Relaxed structures: Im-3m W(110) on Cm ScAl3N4(010) [wurtzite (11-20)]

16 cells of W(110) on 2 of ScAl3N4(010), with [1-11] along [001]; the film is strained by +3.2% and −2.9% in the plane and +0.1% along its normal. The learned potential PET-MAD placed the film on the substrate, for up to three pairs of terminations. DFT then relaxed up to 6 Å on each side of the interface, with the rest of the substrate held and the rest of the film rigid, and the same atoms of each slab alone.

The strained slab of Im-3m W(110) alone (W96), relaxed in r2SCAN+rVV10:
96
Lattice="5.592 0 0 0.0007 20.2223 0 0 0 25.6" pbc="T T F"
W 0.135 1.842 7.291
W 2.931 1.842 7.291
W 1.882 4.37 7.291
W 4.678 4.37 7.291
W 0.834 6.898 7.291
W 3.63 6.898 7.291
W 2.581 9.425 7.291
W 5.377 9.425 7.291
W 1.533 11.953 7.291
W 4.329 11.953 7.291
W 0.484 14.481 7.291
W 3.281 14.481 7.291
W 2.232 17.009 7.291
W 5.028 17.009 7.291
W 1.183 19.537 7.291
W 3.98 19.537 7.291
W 2.056 0.578 9.44
W 4.852 0.578 9.44
W 1.008 3.106 9.44
W 3.804 3.106 9.44
W 2.756 5.634 9.44
W 5.552 5.633 9.44
W 1.707 8.161 9.44
W 4.503 8.161 9.44
W 0.659 10.689 9.44
W 3.455 10.689 9.44
W 2.406 13.217 9.44
W 5.202 13.217 9.44
W 1.358 15.745 9.44
W 4.154 15.745 9.44
W 0.309 18.272 9.44
W 3.105 18.272 9.44
W 0.135 1.842 11.687
W 2.93 1.842 11.687
W 1.882 4.37 11.687
W 4.678 4.37 11.687
W 0.834 6.897 11.687
W 3.63 6.897 11.687
W 2.581 9.425 11.688
W 5.377 9.425 11.687
W 1.533 11.953 11.688
W 4.329 11.953 11.687
W 0.484 14.481 11.687
W 3.28 14.481 11.687
W 2.232 17.009 11.687
W 5.028 17.009 11.687
W 1.183 19.536 11.688
W 3.979 19.536 11.687
W 2.057 0.578 13.922
W 4.853 0.578 13.922
W 1.008 3.106 13.922
W 3.804 3.106 13.922
W 2.756 5.633 13.922
W 5.552 5.633 13.922
W 1.707 8.161 13.922
W 4.503 8.161 13.922
W 0.659 10.689 13.922
W 3.455 10.689 13.922
W 2.406 13.217 13.922
W 5.202 13.217 13.922
W 1.358 15.745 13.922
W 4.154 15.745 13.922
W 0.31 18.272 13.922
W 3.106 18.272 13.922
W 0.136 1.843 16.151
W 2.932 1.843 16.151
W 1.883 4.371 16.151
W 4.679 4.371 16.151
W 0.835 6.899 16.151
W 3.631 6.899 16.151
W 2.582 9.427 16.151
W 5.378 9.427 16.151
W 1.534 11.954 16.151
W 4.33 11.954 16.151
W 0.485 14.482 16.151
W 3.281 14.482 16.151
W 2.233 17.01 16.151
W 5.029 17.01 16.151
W 1.185 19.538 16.151
W 3.981 19.538 16.151
W 2.057 0.58 18.303
W 4.853 0.58 18.303
W 1.009 3.108 18.303
W 3.805 3.108 18.303
W 2.756 5.636 18.303
W 5.552 5.636 18.303
W 1.708 8.164 18.303
W 4.504 8.164 18.303
W 0.659 10.691 18.303
W 3.455 10.691 18.303
W 2.407 13.219 18.303
W 5.203 13.219 18.303
W 1.359 15.747 18.303
W 4.155 15.747 18.303
W 0.31 18.275 18.303
W 3.106 18.275 18.303
